Relaxed structures: Pnma Ni2Si(001) on Fm-3m Na2Te(110)

2 cells of Ni2Si(001) on 1 of Na2Te(110), with [100] along [1-10]; the film is strained by +4.0% and −2.3% in the plane and −0.2% along its normal. The learned potential PET-MAD placed the film on the substrate, for up to three pairs of terminations. DFT then relaxed up to 6 Å on each side of the interface, with the rest of the substrate held and the rest of the film rigid, and the same atoms of each slab alone.

The interface (16 Na, 32 Ni, 16 Si and 8 Te atoms), relaxed in r2SCAN+rVV10:
72
Lattice="5.1078 0 0 0 7.2235 0 0 0 46.08" pbc="T T F"
Te 2.564 3.611 6.835
Na 0.009 1.986 6.897
Na 0.009 5.235 6.902
Te 5.107 0.002 9.275
Na 2.555 1.823 9.343
Na 2.553 5.4 9.34
Na 0 1.806 11.883
Te 2.554 3.612 11.883
Na 0 5.418 11.883
Te 0 0 14.437
Na 2.554 1.806 14.437
Na 2.554 5.418 14.437
Na 0 1.806 16.991
Te 2.554 3.612 16.991
Na 0 5.418 16.991
Te 0 0 19.545
Na 2.554 1.806 19.545
Na 2.554 5.418 19.545
Na 0.004 1.863 22.038
Na 0.004 5.333 22.021
Te 2.555 3.6 22.083
Te 4.926 7.196 24.465
Na 2.562 1.907 24.764
Na 2.562 5.263 24.768
Ni 0.07 1.675 26.371
Ni 0.07 5.487 26.37
Si 1.131 3.581 26.849
Si 1.375 7.192 27.027
Ni 3.612 3.579 27.197
Ni 3.608 7.191 27.263
Ni 1.978 1.837 28.084
Ni 1.978 5.323 28.085
Si 4.229 1.799 28.461
Si 4.23 5.358 28.46
Ni 0.463 3.578 29.149
Ni 0.433 7.19 29.126
Ni 3.017 3.578 29.752
Ni 2.99 7.189 29.758
Si 1.671 1.771 30.346
Si 1.671 5.383 30.346
Ni 4.505 1.772 30.722
Ni 4.505 5.383 30.722
Ni 1.094 3.576 31.605
Ni 1.085 7.188 31.598
Si 3.921 3.577 31.955
Si 3.921 7.189 31.955
Ni 2.598 1.766 32.564
Ni 2.598 5.378 32.564
Ni 0.042 1.768 33.232
Ni 0.042 5.38 33.232
Si 1.365 3.579 33.843
Si 1.365 7.19 33.843
Ni 3.649 3.561 34.211
Ni 3.649 7.173 34.211
Ni 1.996 1.766 35.061
Ni 1.996 5.378 35.061
Si 4.267 1.76 35.464
Si 4.267 5.371 35.464
Ni 0.498 3.568 36.044
Ni 0.498 7.18 36.044
Ni 3.065 3.568 36.679
Ni 3.065 7.18 36.679
Si 1.678 1.764 37.29
Si 1.678 5.375 37.29
Ni 4.583 1.763 37.733
Ni 4.583 5.375 37.733
Ni 1.085 3.57 38.551
Ni 1.085 7.181 38.551
Si 3.903 3.571 38.955
Si 3.903 7.182 38.955
Ni 2.636 1.765 39.294
Ni 2.636 5.377 39.294

The strained slab of Pnma Ni2Si(001) alone (32 Ni and 16 Si atoms), relaxed in r2SCAN+rVV10:
48
Lattice="5.1078 0 0 0 7.2235 0 0 0 25.92" pbc="T T F"
Ni 0.017 1.764 6.551
Ni 0.017 5.375 6.551
Si 1.289 3.569 6.881
Si 1.289 7.181 6.881
Ni 3.572 3.569 7.307
Ni 3.572 7.181 7.307
Ni 1.968 1.763 8.127
Ni 1.968 5.375 8.127
Si 4.185 1.763 8.556
Si 4.185 5.375 8.556
Ni 0.462 3.569 9.165
Ni 0.462 7.181 9.165
Ni 3 3.569 9.816
Ni 3 7.181 9.816
Si 1.65 1.762 10.387
Si 1.65 5.374 10.387
Ni 4.491 1.763 10.789
Ni 4.491 5.375 10.789
Ni 1.063 3.567 11.652
Ni 1.063 7.179 11.652
Si 3.89 3.569 12.015
Si 3.89 7.181 12.015
Ni 2.567 1.758 12.625
Ni 2.567 5.37 12.625
Ni 0.011 1.76 13.292
Ni 0.011 5.372 13.292
Si 1.334 3.57 13.903
Si 1.334 7.182 13.903
Ni 3.618 3.553 14.272
Ni 3.618 7.165 14.272
Ni 1.965 1.758 15.121
Ni 1.965 5.37 15.121
Si 4.236 1.751 15.525
Si 4.236 5.363 15.525
Ni 0.467 3.56 16.105
Ni 0.467 7.171 16.105
Ni 3.034 3.56 16.739
Ni 3.034 7.172 16.739
Si 1.647 1.755 17.35
Si 1.647 5.367 17.35
Ni 4.552 1.755 17.793
Ni 4.552 5.367 17.793
Ni 1.054 3.562 18.611
Ni 1.054 7.173 18.611
Si 3.872 3.562 19.015
Si 3.872 7.174 19.015
Ni 2.606 1.757 19.354
Ni 2.606 5.369 19.354

The interface (16 Na, 32 Ni, 16 Si and 8 Te atoms), relaxed in r2SCAN+rVV10:
72
Lattice="5.1078 0 0 0 7.2235 0 0 0 46.08" pbc="T T F"
Te 2.564 3.611 6.691
Na 0.009 1.986 6.753
Na 0.009 5.235 6.758
Te 5.107 0.002 9.131
Na 2.555 1.823 9.198
Na 2.553 5.4 9.195
Na 0 1.806 11.739
Te 2.554 3.612 11.739
Na 0 5.418 11.739
Te 0 0 14.293
Na 2.554 1.806 14.293
Na 2.554 5.418 14.293
Na 0 1.806 16.847
Te 2.554 3.612 16.847
Na 0 5.418 16.847
Te 0 0 19.401
Na 2.554 1.806 19.401
Na 2.554 5.418 19.401
Na 5.101 1.862 21.916
Te 2.549 3.6 21.908
Na 5.101 5.337 21.903
Te 0.173 7.198 24.387
Na 2.573 1.93 24.559
Na 2.574 5.241 24.562
Si 4.333 3.581 26.438
Si 3.889 7.194 26.585
Ni 1.594 3.581 26.834
Ni 1.592 7.193 26.75
Ni 3.258 1.854 27.591
Ni 3.258 5.308 27.59
Si 0.946 1.78 27.944
Si 0.946 5.381 27.944
Ni 4.818 7.192 28.608
Ni 4.795 3.581 28.689
Ni 2.267 7.192 29.25
Ni 2.25 3.58 29.301
Si 3.587 1.776 29.864
Si 3.587 5.384 29.864
Ni 0.768 1.767 30.233
Ni 0.768 5.393 30.233
Ni 4.18 3.58 31.126
Ni 4.186 7.192 31.1
Si 1.335 3.58 31.485
Si 1.35 7.192 31.48
Ni 2.679 1.776 32.084
Ni 2.679 5.387 32.084
Ni 0.126 1.774 32.749
Ni 0.126 5.386 32.749
Si 3.909 3.575 33.36
Si 3.909 7.186 33.36
Ni 1.626 3.591 33.73
Ni 1.626 7.203 33.73
Ni 3.271 1.775 34.579
Ni 3.271 5.386 34.579
Si 0.998 1.783 34.955
Si 0.998 5.395 34.955
Ni 4.755 3.586 35.561
Ni 4.755 7.198 35.561
Ni 2.203 3.586 36.236
Ni 2.203 7.198 36.236
Si 3.563 1.781 36.82
Si 3.563 5.393 36.82
Ni 0.704 1.78 37.158
Ni 0.704 5.392 37.158
Ni 4.12 3.587 38.081
Ni 4.12 7.199 38.081
Si 1.266 3.588 38.645
Si 1.266 7.2 38.645
Ni 2.614 1.782 38.861
Ni 2.614 5.394 38.861
Ni 0.027 1.782 39.421
Ni 0.027 5.394 39.421

The strained slab of Pnma Ni2Si(001) alone (32 Ni and 16 Si atoms), relaxed in r2SCAN+rVV10:
48
Lattice="5.1078 0 0 0 7.2235 0 0 0 25.92" pbc="T T F"
Si 4.072 3.577 6.47
Si 4.071 7.188 6.47
Ni 1.61 3.577 6.809
Ni 1.611 7.188 6.809
Ni 3.27 1.771 7.584
Ni 3.27 5.382 7.584
Si 0.988 1.771 7.943
Si 0.988 5.383 7.943
Ni 4.815 3.576 8.632
Ni 4.815 7.188 8.632
Ni 2.28 3.577 9.271
Ni 2.28 7.188 9.271
Si 3.608 1.771 9.849
Si 3.608 5.382 9.849
Ni 0.79 1.771 10.222
Ni 0.79 5.383 10.222
Ni 4.204 3.576 11.106
Ni 4.204 7.188 11.106
Si 1.366 3.577 11.468
Si 1.366 7.189 11.468
Ni 2.701 1.772 12.072
Ni 2.701 5.384 12.072
Ni 0.148 1.771 12.737
Ni 0.148 5.382 12.737
Si 3.93 3.571 13.348
Si 3.93 7.183 13.348
Ni 1.648 3.588 13.719
Ni 1.648 7.2 13.719
Ni 3.292 1.771 14.568
Ni 3.292 5.383 14.568
Si 1.019 1.78 14.944
Si 1.019 5.391 14.944
Ni 4.776 3.582 15.55
Ni 4.776 7.194 15.55
Ni 2.224 3.583 16.225
Ni 2.224 7.194 16.225
Si 3.584 1.778 16.808
Si 3.584 5.389 16.808
Ni 0.725 1.776 17.147
Ni 0.725 5.388 17.147
Ni 4.142 3.584 18.069
Ni 4.142 7.196 18.069
Si 1.287 3.584 18.633
Si 1.287 7.196 18.633
Ni 2.635 1.778 18.85
Ni 2.635 5.39 18.85
Ni 0.048 1.778 19.409
Ni 0.048 5.39 19.409

The interface (16 Na, 32 Ni, 16 Si and 8 Te atoms), relaxed in r2SCAN+rVV10:
72
Lattice="5.1078 0 0 0 7.2235 0 0 0 46.08" pbc="T T F"
Na 0.009 1.986 6.714
Te 2.564 3.611 6.651
Na 0.009 5.235 6.718
Te 5.107 0.002 9.092
Na 2.555 1.823 9.159
Na 2.553 5.4 9.156
Na 0 1.806 11.7
Te 2.554 3.612 11.7
Na 0 5.418 11.7
Te 0 0 14.254
Na 2.554 1.806 14.254
Na 2.554 5.418 14.254
Na 0 1.806 16.808
Te 2.554 3.612 16.808
Na 0 5.418 16.808
Te 0 0 19.361
Na 2.554 1.806 19.361
Na 2.554 5.418 19.361
Na 0.019 1.875 21.845
Na 0.019 5.342 21.841
Te 2.57 3.608 21.922
Te 0.059 7.217 24.237
Na 2.61 1.82 24.533
Na 2.609 5.387 24.535
Ni 1.124 7.214 26.597
Ni 1.168 3.6 26.688
Si 3.973 3.601 26.9
Si 3.941 7.213 26.887
Ni 2.675 1.793 27.57
Ni 2.674 5.409 27.569
Ni 0.065 1.793 28.099
Ni 0.064 5.408 28.095
Si 1.426 3.601 28.835
Si 1.44 7.212 28.775
Ni 3.74 3.601 29.184
Ni 3.75 7.212 29.189
Ni 2.074 1.786 30.025
Ni 2.075 5.415 30.025
Si 4.361 1.795 30.387
Si 4.363 5.407 30.387
Ni 0.568 3.602 31.01
Ni 0.569 7.213 30.992
Ni 3.117 3.6 31.676
Ni 3.118 7.211 31.694
Si 1.802 1.789 32.277
Si 1.802 5.4 32.277
Ni 4.628 1.805 32.647
Ni 4.628 5.417 32.647
Ni 1.173 3.608 33.513
Ni 1.173 7.22 33.513
Si 3.998 0.014 33.882
Si 3.998 3.625 33.882
Ni 2.675 1.815 34.492
Ni 2.675 5.426 34.492
Ni 0.124 1.813 35.124
Ni 0.124 5.425 35.124
Si 1.422 0.009 35.789
Si 1.422 3.62 35.789
Ni 3.738 0.009 36.118
Ni 3.738 3.621 36.118
Ni 2.074 1.814 36.97
Ni 2.074 5.426 36.97
Si 4.414 1.815 37.323
Si 4.414 5.427 37.323
Ni 0.634 0.009 38.112
Ni 0.634 3.621 38.112
Ni 3.131 0.009 38.547
Ni 3.131 3.621 38.547
Si 1.842 1.815 39.259
Si 1.842 5.427 39.259
Ni 4.609 1.814 39.473
Ni 4.609 5.426 39.473

The strained slab of Pnma Ni2Si(001) alone (32 Ni and 16 Si atoms), relaxed in r2SCAN+rVV10:
48
Lattice="5.1078 0 0 0 7.2235 0 0 0 25.92" pbc="T T F"
Ni 1.169 3.599 6.552
Ni 1.169 7.21 6.552
Si 3.956 3.599 6.797
Si 3.955 7.21 6.797
Ni 2.653 1.793 7.449
Ni 2.653 5.405 7.449
Ni 0.045 1.792 7.926
Ni 0.045 5.404 7.926
Si 1.408 3.598 8.701
Si 1.409 7.21 8.7
Ni 3.742 3.598 9.077
Ni 3.742 7.21 9.077
Ni 2.078 1.792 9.902
Ni 2.079 5.404 9.902
Si 4.373 1.793 10.267
Si 4.372 5.405 10.267
Ni 0.573 3.6 10.888
Ni 0.573 7.212 10.888
Ni 3.126 3.598 11.566
Ni 3.126 7.209 11.566
Si 1.814 1.787 12.159
Si 1.814 5.398 12.159
Ni 4.64 1.803 12.529
Ni 4.64 5.415 12.529
Ni 1.186 3.606 13.394
Ni 1.186 7.218 13.394
Si 4.011 0.012 13.764
Si 4.011 3.623 13.764
Ni 2.688 1.812 14.374
Ni 2.688 5.424 14.374
Ni 0.136 1.811 15.006
Ni 0.136 5.423 15.006
Si 1.434 0.006 15.67
Si 1.434 3.618 15.67
Ni 3.751 0.007 16
Ni 3.751 3.619 16
Ni 2.087 1.812 16.852
Ni 2.087 5.424 16.852
Si 4.426 1.813 17.205
Si 4.426 5.425 17.205
Ni 0.646 0.007 17.994
Ni 0.646 3.619 17.994
Ni 3.144 0.007 18.429
Ni 3.144 3.619 18.429
Si 1.854 1.813 19.14
Si 1.854 5.425 19.14
Ni 4.622 1.812 19.355
Ni 4.622 5.424 19.355
